Relaxed structures from a DFT study of Al(OEt)3 adsorbed on α-cristobalite SiO2(101) with 4.9 single silanols per nm²

They can include metastable forms and reference structures, such as a clean host or a free molecule. Learned potentials proposed many of the starting structures, and made any amorphous part.

A slab (AlC6H31O67Si32), relaxed in r2SCAN+rVV10 with the first 40 atoms held:
137
Lattice="12.8567 0 0 -2.0524 12.6918 0 0 0 32" pbc="T T F"
H 7.08 2.814 5
H 3.353 5.987 5
H -0.375 9.16 5
H 8.755 12.333 5
H 1.73 0.184 5.474
H 10.859 3.357 5.474
H 7.132 6.53 5.474
H 3.405 9.703 5.474
O 5.86 1.102 6.332
O 2.133 4.275 6.332
O 11.262 7.448 6.332
O 7.535 10.621 6.332
Si 6.589 2.542 6.355
Si 2.862 5.715 6.355
Si -0.866 8.888 6.355
Si 8.264 12.061 6.355
Si 2.254 0.294 6.843
O 9.267 0.518 6.773
Si 11.383 3.467 6.843
O 5.539 3.691 6.773
Si 7.656 6.64 6.843
O 1.812 6.864 6.773
Si 3.929 9.813 6.843
O 10.941 10.037 6.773
O 0 2.816 6.898
O 9.129 5.989 6.898
O 5.402 9.162 6.898
O 1.675 12.335 6.898
Si 5.232 0.017 7.345
O 2.383 1.84 7.29
Si 1.505 3.19 7.345
O 11.512 5.013 7.29
Si 10.634 6.363 7.345
O 7.785 8.186 7.29
Si 6.907 9.536 7.345
O 4.058 11.358 7.29
O 7.806 2.577 7.414
O 4.078 5.75 7.414
O 0.351 8.923 7.414
O 9.48 12.096 7.414
Si 5.37 4.889 7.848
Si 9.104 1.719 7.856
O 10.409 2.673 7.864
O 6.679 5.839 7.866
Si 1.653 8.066 7.852
O 2.954 9.022 7.865
Si 10.78 11.24 7.854
O -0.773 12.194 7.863
O 5.272 0.662 8.82
O 1.535 3.841 8.821
O 10.646 6.985 8.832
O 6.943 10.153 8.837
O 5.089 4.298 9.321
O 8.918 1.153 9.358
O 1.481 7.497 9.359
O 10.596 10.696 9.365
O 0.116 2.121 10.198
O 1.815 11.63 10.204
Si 4.618 0.373 10.259
Si 0.894 3.538 10.26
O 9.202 5.32 10.265
Si 9.978 6.734 10.28
O 5.538 8.457 10.265
Si 6.31 9.882 10.296
O 3.565 1.544 10.613
O -0.153 4.713 10.646
O 9.005 7.961 10.638
O 5.278 11.081 10.638
Si 5.655 4.445 10.829
Si 9.393 1.358 10.895
O 7.121 3.79 10.889
Si 1.988 7.686 10.887
Si 11.085 10.883 10.898
O 10.875 0.754 11.118
O 3.454 7.075 11.131
O -0.287 10.286 11.104
O 5.805 5.999 11.238
O 9.502 2.913 11.309
O 2.067 9.239 11.311
O -1.664 12.441 11.327
O 5.778 0.395 11.384
Si 12.416 1.131 11.364
O 2.051 3.559 11.386
Si 8.6 4.263 11.357
O 11.189 6.746 11.368
Si 5.017 7.397 11.385
O 7.46 9.905 11.432
Si 1.261 10.636 11.364
Si -0.345 5.915 11.695
O 8.365 0.535 11.838
Si 3.361 2.678 11.752
O 4.643 3.657 11.823
O 0.938 6.866 11.823
Si 8.795 9.064 11.818
O 10.065 10.077 11.849
Si 5.045 12.228 11.758
O -0.241 1.913 12.792
O 8.571 4.952 12.795
O 1.483 11.367 12.808
O 5.255 8.034 12.863
H -0.566 4.18 13.12
H 0.648 1.863 13.172
O 3.002 1.966 13.172
O -0.608 5.154 13.175
H 6.145 7.931 13.227
O 8.522 8.381 13.246
H 2.382 11.309 13.162
O 4.681 11.545 13.191
H 3.309 1.06 13.293
H -0.512 8.925 13.311
H 5.125 10.721 13.416
H 9.148 4.639 13.554
H 9.232 7.826 13.66
H 8.69 2.161 14.266
C -0.362 8.796 14.384
H 10.374 1.689 14.537
O 10.649 7.211 14.455
H 0.405 8.033 14.545
O 10.178 4.343 14.685
Al 11.314 5.648 14.782
H 0.009 9.74 14.79
H 1.368 3.961 14.878
H 10.451 9.193 14.925
C 9.473 2.071 15.022
C 11.193 8.398 15.045
H -0.07 3.029 15.361
C 9.745 3.413 15.668
C 0.809 3.567 15.731
H 9.142 1.344 15.767
O -0.424 5.648 16.054
H 11.345 8.241 16.118
H 1.449 2.845 16.242
H 8.838 3.795 16.151
H 10.512 3.316 16.447
C 0.397 4.69 16.669
H 1.293 5.194 17.049
H -0.121 4.266 17.541

A slab (AlC6H31O67Si32), relaxed in r2SCAN+rVV10 with the first 40 atoms held:
137
Lattice="12.8567 0 0 -2.0524 12.6918 0 0 0 32" pbc="T T F"
H 7.08 2.814 5
H 3.353 5.987 5
H -0.375 9.16 5
H 8.755 12.333 5
H 1.73 0.184 5.474
H 10.859 3.357 5.474
H 7.132 6.53 5.474
H 3.405 9.703 5.474
O 5.86 1.102 6.332
O 2.133 4.275 6.332
O 11.262 7.448 6.332
O 7.535 10.621 6.332
Si 6.589 2.542 6.355
Si 2.862 5.715 6.355
Si -0.866 8.888 6.355
Si 8.264 12.061 6.355
Si 2.254 0.294 6.843
O 9.267 0.518 6.773
Si 11.383 3.467 6.843
O 5.539 3.691 6.773
Si 7.656 6.64 6.843
O 1.812 6.864 6.773
Si 3.929 9.813 6.843
O 10.941 10.037 6.773
O 0 2.816 6.898
O 9.129 5.989 6.898
O 5.402 9.162 6.898
O 1.675 12.335 6.898
Si 5.232 0.017 7.345
O 2.383 1.84 7.29
Si 1.505 3.19 7.345
O 11.512 5.013 7.29
Si 10.634 6.363 7.345
O 7.785 8.186 7.29
Si 6.907 9.536 7.345
O 4.058 11.358 7.29
O 7.806 2.577 7.414
O 4.078 5.75 7.414
O 0.351 8.923 7.414
O 9.48 12.096 7.414
Si 1.643 8.062 7.848
Si 9.107 1.722 7.854
O 10.41 2.675 7.863
Si 5.377 4.893 7.856
O 6.682 5.847 7.863
O 2.951 9.012 7.866
Si 10.782 11.238 7.852
O -0.775 12.194 7.865
O 5.263 0.625 8.842
O 1.537 3.836 8.821
O 10.675 7.018 8.816
O 6.915 10.158 8.832
O 1.367 7.472 9.323
O 8.926 1.182 9.366
O 5.198 4.33 9.36
O 10.606 10.666 9.358
O 0.135 2.119 10.214
O 9.236 5.305 10.184
Si 10.017 6.721 10.247
Si 4.628 0.366 10.303
Si 0.885 3.554 10.262
O 5.447 8.51 10.267
Si 6.239 9.915 10.278
O 1.788 11.641 10.281
O 3.606 1.575 10.641
O -0.166 4.727 10.62
O 8.971 7.902 10.609
O 5.279 11.155 10.631
Si 1.922 7.625 10.835
Si 9.408 1.379 10.901
Si 5.665 4.546 10.899
O 3.386 6.968 10.914
Si -1.754 10.857 10.889
O 10.89 0.779 11.12
O 7.148 3.947 11.137
O -0.29 10.243 11.14
O 2.069 9.181 11.239
O 9.518 2.939 11.323
O 5.773 6.103 11.303
O -1.671 12.411 11.306
O 5.774 0.383 11.444
Si 12.441 1.121 11.373
O 2.047 3.578 11.386
Si 8.692 4.322 11.361
O 11.165 6.744 11.382
Si 4.867 7.45 11.368
O 7.447 9.916 11.368
Si 1.272 10.573 11.394
Si 8.768 9.08 11.682
O 8.379 0.583 11.849
Si 3.369 2.724 11.758
O 4.635 3.724 11.838
Si -0.379 5.867 11.753
O 0.903 6.844 11.826
O 10.047 10.039 11.823
Si 5.069 12.247 11.819
O -0.186 1.837 12.821
O 8.917 5.12 12.779
O 4.859 8.147 12.801
O 1.499 11.2 12.878
H 8.609 7.308 13.078
O 8.504 8.278 13.138
H 0.715 1.785 13.17
O 3.007 2.043 13.194
H 9.808 5.047 13.154
O -0.754 5.166 13.175
O 4.826 11.556 13.249
H -0.406 4.281 13.334
H 2.379 11.076 13.258
H 3.465 1.229 13.429
H 8.586 12.204 13.362
H 5.375 7.812 13.594
H 5.54 10.99 13.637
H 6.419 4.935 14.118
H 4.746 5.477 14.342
H 10.882 9.132 14.363
O 6.993 10.35 14.417
C 8.779 12.001 14.416
H 9.582 11.261 14.482
O 6.38 7.545 14.761
Al 7.604 8.764 14.765
H 11.184 0.231 14.884
C 5.679 5.243 14.859
H 11.06 7.531 15.1
C 7.517 11.501 15.085
H 6.747 12.279 15.058
C 11.071 8.605 15.301
H 5.492 4.401 15.528
C 6.178 6.442 15.637
H -0.783 8.878 15.64
O 8.74 8.558 15.998
H 7.117 6.207 16.15
H 7.709 11.268 16.14
H 5.449 6.727 16.405
C 10.036 8.96 16.355
H 10.058 10.042 16.546
H 10.295 8.469 17.301

A slab (AlC6H31O67Si32), relaxed in r2SCAN+rVV10 with the first 40 atoms held:
137
Lattice="12.8567 0 0 -2.0524 12.6918 0 0 0 32" pbc="T T F"
H 7.08 2.814 5
H 3.353 5.987 5
H -0.375 9.16 5
H 8.755 12.333 5
H 1.73 0.184 5.474
H 10.859 3.357 5.474
H 7.132 6.53 5.474
H 3.405 9.703 5.474
O 5.86 1.102 6.332
O 2.133 4.275 6.332
O 11.262 7.448 6.332
O 7.535 10.621 6.332
Si 6.589 2.542 6.355
Si 2.862 5.715 6.355
Si -0.866 8.888 6.355
Si 8.264 12.061 6.355
Si 2.254 0.294 6.843
O 9.267 0.518 6.773
Si 11.383 3.467 6.843
O 5.539 3.691 6.773
Si 7.656 6.64 6.843
O 1.812 6.864 6.773
Si 3.929 9.813 6.843
O 10.941 10.037 6.773
O 0 2.816 6.898
O 9.129 5.989 6.898
O 5.402 9.162 6.898
O 1.675 12.335 6.898
Si 5.232 0.017 7.345
O 2.383 1.84 7.29
Si 1.505 3.19 7.345
O 11.512 5.013 7.29
Si 10.634 6.363 7.345
O 7.785 8.186 7.29
Si 6.907 9.536 7.345
O 4.058 11.358 7.29
O 7.806 2.577 7.414
O 4.078 5.75 7.414
O 0.351 8.923 7.414
O 9.48 12.096 7.414
Si 9.098 1.716 7.848
O 10.406 2.666 7.867
Si 5.38 4.893 7.852
O 6.681 5.849 7.865
Si 1.651 8.067 7.854
O 2.955 9.02 7.863
Si 10.779 11.239 7.855
O -0.773 12.192 7.863
O 5.263 0.668 8.821
O 1.517 3.812 8.832
O 10.67 6.979 8.837
O 6.946 10.181 8.82
O 8.819 1.124 9.322
O 5.208 4.324 9.359
O 1.467 7.523 9.364
O 10.593 10.672 9.358
O 5.544 8.455 10.204
O 1.792 11.638 10.197
Si 4.622 0.364 10.26
O 0.074 2.146 10.266
Si 0.85 3.56 10.281
O 9.267 5.282 10.265
Si 10.038 6.707 10.296
Si 6.294 9.891 10.259
O 3.575 1.539 10.646
O -0.123 4.787 10.639
O 9.006 7.906 10.639
O 5.24 11.061 10.614
Si 9.384 1.271 10.83
O 10.85 0.617 10.893
Si 5.716 4.513 10.887
Si 1.956 7.709 10.898
Si 11.069 10.875 10.894
O 7.182 3.902 11.13
O 3.441 7.112 11.103
O -0.305 10.272 11.116
O 9.533 2.825 11.24
O 5.795 6.065 11.312
O 2.065 9.267 11.327
O -1.679 12.43 11.309
O 5.779 0.386 11.386
Si 12.33 1.089 11.359
O 2.061 3.572 11.369
Si 8.745 4.224 11.385
O 11.188 6.73 11.432
Si 4.989 7.462 11.364
O 7.454 9.913 11.384
Si 1.235 10.649 11.362
Si 3.384 2.741 11.695
O 8.371 0.483 11.824
O 4.667 3.692 11.823
Si -0.333 5.89 11.818
O 0.936 6.904 11.85
Si 8.773 9.054 11.758
O 10.042 10.052 11.837
Si 5.037 12.196 11.753
O 12.306 1.777 12.798
O 5.21 8.194 12.808
O 1.435 11.432 12.79
O 8.981 4.862 12.862
H 3.163 1.005 13.119
O 3.123 1.98 13.175
H 9.87 4.757 13.229
O -0.606 5.208 13.247
H 6.108 8.136 13.163
O 8.409 8.371 13.192
H 2.324 11.381 13.17
O 4.677 11.485 13.173
H 3.213 5.75 13.309
H 4.984 10.578 13.294
H 8.851 7.546 13.416
H 0.023 1.46 13.557
H 0.103 4.651 13.66
H 10.373 11.674 14.269
C 3.365 5.62 14.381
O 1.521 4.034 14.456
H 4.133 4.858 14.54
H -0.796 11.204 14.515
O 1.057 1.164 14.689
Al 2.189 2.472 14.783
H 3.737 6.564 14.787
H 5.113 0.801 14.876
H 1.322 6.015 14.928
C 2.066 5.221 15.046
C -1.692 11.579 15.015
H 1.627 12.551 15.357
C 0.638 0.224 15.669
C 4.556 0.403 15.728
H 10.846 10.845 15.757
O 3.311 2.476 16.053
H 2.221 5.063 16.119
H 12.593 0.599 16.166
H 3.147 12.375 16.239
H 1.415 0.122 16.436
C 4.136 1.522 16.667
H 5.029 2.03 17.049
H 3.62 1.094 17.538

A slab (AlC6H31O67Si32), relaxed in r2SCAN+rVV10 with the first 40 atoms held:
137
Lattice="12.8567 0 0 -2.0524 12.6918 0 0 0 32" pbc="T T F"
H 7.08 2.814 5
H 3.353 5.987 5
H -0.375 9.16 5
H 8.755 12.333 5
H 1.73 0.184 5.474
H 10.859 3.357 5.474
H 7.132 6.53 5.474
H 3.405 9.703 5.474
O 5.86 1.102 6.332
O 2.133 4.275 6.332
O 11.262 7.448 6.332
O 7.535 10.621 6.332
Si 6.589 2.542 6.355
Si 2.862 5.715 6.355
Si -0.866 8.888 6.355
Si 8.264 12.061 6.355
Si 2.254 0.294 6.843
O 9.267 0.518 6.773
Si 11.383 3.467 6.843
O 5.539 3.691 6.773
Si 7.656 6.64 6.843
O 1.812 6.864 6.773
Si 3.929 9.813 6.843
O 10.941 10.037 6.773
O 0 2.816 6.898
O 9.129 5.989 6.898
O 5.402 9.162 6.898
O 1.675 12.335 6.898
Si 5.232 0.017 7.345
O 2.383 1.84 7.29
Si 1.505 3.19 7.345
O 11.512 5.013 7.29
Si 10.634 6.363 7.345
O 7.785 8.186 7.29
Si 6.907 9.536 7.345
O 4.058 11.358 7.29
O 7.806 2.577 7.414
O 4.078 5.75 7.414
O 0.351 8.923 7.414
O 9.48 12.096 7.414
Si 10.773 11.235 7.849
Si 9.108 1.72 7.852
O 10.408 2.675 7.865
Si 5.378 4.895 7.855
O 6.682 5.848 7.863
Si 1.65 8.066 7.855
O 2.955 9.019 7.863
O -0.776 12.185 7.866
O 5.24 0.64 8.832
O 1.54 3.805 8.839
O 10.667 7.009 8.821
O 6.947 10.189 8.818
O 10.5 10.645 9.324
O 8.934 1.149 9.359
O 5.194 4.355 9.366
O 1.464 7.501 9.358
O 9.269 5.286 10.213
O 5.518 8.469 10.188
Si 6.294 9.887 10.25
Si 4.572 0.393 10.281
O 0.13 2.116 10.27
Si 0.907 3.538 10.298
Si 10.017 6.723 10.263
O 1.738 11.674 10.274
O 3.604 1.624 10.639
O -0.122 4.741 10.637
O 8.965 7.894 10.623
O 5.242 11.064 10.613
Si 11.057 10.796 10.835
Si 9.439 1.337 10.888
Si 5.681 4.544 10.9
Si 1.939 7.708 10.895
O -0.334 10.141 10.913
O 10.905 0.728 11.132
O 7.165 3.945 11.108
O 3.422 7.106 11.12
O -1.65 12.351 11.241
O 9.513 2.889 11.313
O 5.791 6.103 11.329
O 2.05 9.263 11.306
O 5.787 0.406 11.364
Si 12.467 1.056 11.389
O 2.054 3.559 11.437
Si 8.713 4.29 11.37
O 11.181 6.747 11.384
Si 4.962 7.485 11.359
O 7.444 9.914 11.382
Si 1.148 10.614 11.368
Si 5.053 12.254 11.676
O 8.391 0.508 11.82
Si 3.393 2.723 11.821
Si -0.357 5.887 11.757
O 0.912 6.886 11.838
Si 8.755 9.036 11.755
O 10.038 10.013 11.826
O 4.658 3.742 11.852
O 8.937 5.014 12.816
O 5.167 8.281 12.781
O 1.143 11.299 12.809
O -0.158 1.691 12.867
H 4.787 10.491 13.061
O 4.782 11.465 13.138
H 0.729 1.583 13.239
O 3.127 2.038 13.25
H 9.836 4.959 13.168
O -0.722 5.203 13.191
H 6.061 8.229 13.153
O 8.383 8.334 13.177
H 6.882 2.578 13.295
H 8.709 7.438 13.32
H -0.274 4.383 13.42
H 1.699 10.963 13.573
H 3.832 1.477 13.663
H 1.188 8.529 14.306
C 7.074 2.439 14.36
H 2.884 8.022 14.36
H 7.303 11.842 14.354
O 5.242 0.838 14.482
H 7.853 1.681 14.484
O 2.747 10.666 14.702
H 7.451 3.381 14.763
Al 3.882 11.971 14.76
H 5.05 2.811 14.99
C 2.048 8.38 14.963
C 5.803 2.021 15.067
C 7.443 11.606 15.412
H 5.938 10.069 15.494
H 8.277 10.905 15.496
H 1.788 7.609 15.691
C 2.414 9.671 15.664
O 5.102 11.922 15.945
H 7.709 12.529 15.931
C 6.179 11.015 16.01
H 5.999 1.85 16.131
H 3.265 9.517 16.338
H 1.575 10.026 16.272
H 6.353 10.755 17.06

A slab (AlC6H31O67Si32), relaxed in r2SCAN+rVV10 with the first 40 atoms held:
137
Lattice="12.8567 0 0 -2.0524 12.6918 0 0 0 32" pbc="T T F"
H 7.08 2.814 5
H 3.353 5.987 5
H -0.375 9.16 5
H 8.755 12.333 5
H 1.73 0.184 5.474
H 10.859 3.357 5.474
H 7.132 6.53 5.474
H 3.405 9.703 5.474
O 5.86 1.102 6.332
O 2.133 4.275 6.332
O 11.262 7.448 6.332
O 7.535 10.621 6.332
Si 6.589 2.542 6.355
Si 2.862 5.715 6.355
Si -0.866 8.888 6.355
Si 8.264 12.061 6.355
Si 2.254 0.294 6.843
O 9.267 0.518 6.773
Si 11.383 3.467 6.843
O 5.539 3.691 6.773
Si 7.656 6.64 6.843
O 1.812 6.864 6.773
Si 3.929 9.813 6.843
O 10.941 10.037 6.773
O 0 2.816 6.898
O 9.129 5.989 6.898
O 5.402 9.162 6.898
O 1.675 12.335 6.898
Si 5.232 0.017 7.345
O 2.383 1.84 7.29
Si 1.505 3.19 7.345
O 11.512 5.013 7.29
Si 10.634 6.363 7.345
O 7.785 8.186 7.29
Si 6.907 9.536 7.345
O 4.058 11.358 7.29
O 7.806 2.577 7.414
O 4.078 5.75 7.414
O 0.351 8.923 7.414
O 9.48 12.096 7.414
Si 9.099 1.716 7.843
Si 5.376 4.897 7.832
Si 1.659 8.068 7.848
O 10.403 2.673 7.871
O 6.687 5.84 7.868
O 2.955 9.027 7.86
Si 10.779 11.239 7.864
O -0.774 12.193 7.861
O 5.285 0.679 8.813
O 1.527 3.813 8.837
O 6.98 10.231 8.794
O 10.585 6.851 8.888
O 8.844 1.122 9.323
O 5.132 4.325 9.317
O 1.533 7.49 9.348
O 10.611 10.691 9.376
O 5.777 8.416 10.191
O 1.842 11.671 10.216
Si 4.665 0.395 10.271
O 0.127 2.173 10.319
Si 0.95 3.566 10.326
Si 6.401 9.905 10.254
Si 10.161 6.761 10.445
O 5.27 10.996 10.632
O 3.64 1.572 10.659
O -0.03 4.781 10.739
O 9.136 7.965 10.743
Si 9.433 1.212 10.82
O 7.231 3.824 10.809
Si 5.746 4.481 10.792
O 9.426 5.353 10.841
Si 2.139 7.728 10.835
O 10.916 0.603 10.866
Si -1.706 10.886 10.9
O 3.632 7.142 11.001
O -0.23 10.255 11.056
O 2.203 9.292 11.211
O 9.558 2.761 11.3
O 5.951 6.01 11.26
Si 5.177 7.431 11.331
O 7.579 10.02 11.345
Si 1.31 10.629 11.344
O -1.591 12.449 11.311
O 5.865 0.391 11.36
Si 12.388 1.077 11.358
O 2.159 3.558 11.399
O 11.48 6.911 11.356
Si 8.673 4.093 11.46
Si 5.075 12.153 11.746
O 8.443 0.409 11.817
Si 3.481 2.719 11.792
O 4.776 3.693 11.804
Si -0.116 5.991 11.82
O 1.196 6.92 11.846
Si 8.851 9.14 11.832
O 10.144 10.11 11.899
O 5.392 8.119 12.791
O 1.455 11.289 12.82
O 12.386 1.657 12.865
H 7.17 2.574 12.851
H 11.775 2.364 13.135
O 8.404 4.253 13.13
H 6.312 8.16 13.106
O 8.405 8.509 13.249
H 2.348 11.368 13.177
O 4.707 11.49 13.185
O 3.408 2.1 13.283
O -0.268 5.492 13.336
H 2.81 1.363 13.434
H 5.035 10.599 13.354
H 12.037 4.721 13.621
H 8.963 7.749 13.577
C 7.498 3.176 13.695
H 5.873 4.577 13.845
H 10.85 6.682 13.754
O 9.92 6.466 13.885
H 8.137 2.566 14.335
O 10.923 3.717 14.314
C 6.339 3.786 14.431
Al 9.592 4.869 14.463
H 5.583 3.011 14.576
H 12.127 2.325 15.235
H 6.647 4.178 15.394
C 11.466 3.143 15.529
H 7.066 6.697 15.6
H 0.198 4.588 15.785
O 8.852 4.688 15.971
H 10.642 2.724 16.112
H 8.603 7.429 16.081
C -0.634 4.165 16.349
C 7.763 6.827 16.432
H 11.563 4.978 16.663
C 8.235 5.482 16.953
H 7.248 7.383 17.219
H -0.235 3.695 17.25
H 7.382 4.925 17.363
H 8.935 5.631 17.785

The free adsorbate (AlC6H15O3), relaxed in r2SCAN+rVV10:
25
AlC6H15O3
Al -0.659 0.654 0.294
C 0.738 3.33 -1.435
C -0.309 3.369 -0.341
O -1.061 2.173 -0.299
H 1.464 2.537 -1.239
H 0.271 3.143 -2.403
H 1.278 4.278 -1.488
H -1.01 4.191 -0.52
H 0.172 3.555 0.628
C -1.912 -2.8 -0.759
C -1.855 -1.929 0.479
O -1.801 -0.565 0.126
H -2.774 -2.53 -1.37
H -1.993 -3.854 -0.485
H -1.013 -2.669 -1.364
H -0.992 -2.214 1.097
H -2.751 -2.09 1.09
C 2.009 -1.575 0.46
C 1.572 -0.627 1.559
O 0.836 0.461 1.048
H 2.605 -2.394 0.867
H 2.61 -1.045 -0.281
H 1.142 -2.007 -0.046
H 0.982 -1.168 2.31
H 2.45 -0.223 2.073
